Relaxed point defects in ScMg3 (P-3m1)

Each is one defect in a periodic cell, named by the atoms that it adds and removes. Nearby atoms may have rearranged, and its site needn't be the most stable one. Unless it was free, the lattice is the bulk crystal's, which may come from another functional.

One interstitial H atom (HMg18Sc6, net moment 2 μB), relaxed in r2SCAN with the lattice free:
25
Lattice="0 0.0001 20.6404 4.8677 2.8104 20.6404 -4.8677 2.8104 20.6404" pbc="T T T"
Mg 0.001 1.865 16.701
Sc -0.007 1.87 21.921
Mg -0.002 1.867 27.14
Mg -3.245 3.739 29.687
Mg 0 3.739 29.686
Mg 3.245 3.739 29.686
Mg 0 1.866 32.224
Mg -3.245 3.739 34.771
Mg 0 3.739 34.77
Mg 3.245 3.739 34.77
Mg -1.624 4.676 37.342
Mg 1.622 4.677 37.342
Sc -3.245 3.739 40.002
Sc 0 3.739 39.984
Sc 3.245 3.739 39.984
H -3.245 3.739 42.019
Sc -1.616 4.68 42.561
Sc 1.622 4.669 42.561
Mg -3.245 3.739 45.233
Mg 0 3.739 45.201
Mg 3.245 3.739 45.201
Mg -1.621 4.677 47.78
Mg 1.622 4.674 47.78
Mg -1.623 4.676 52.864
Mg 1.622 4.677 52.864
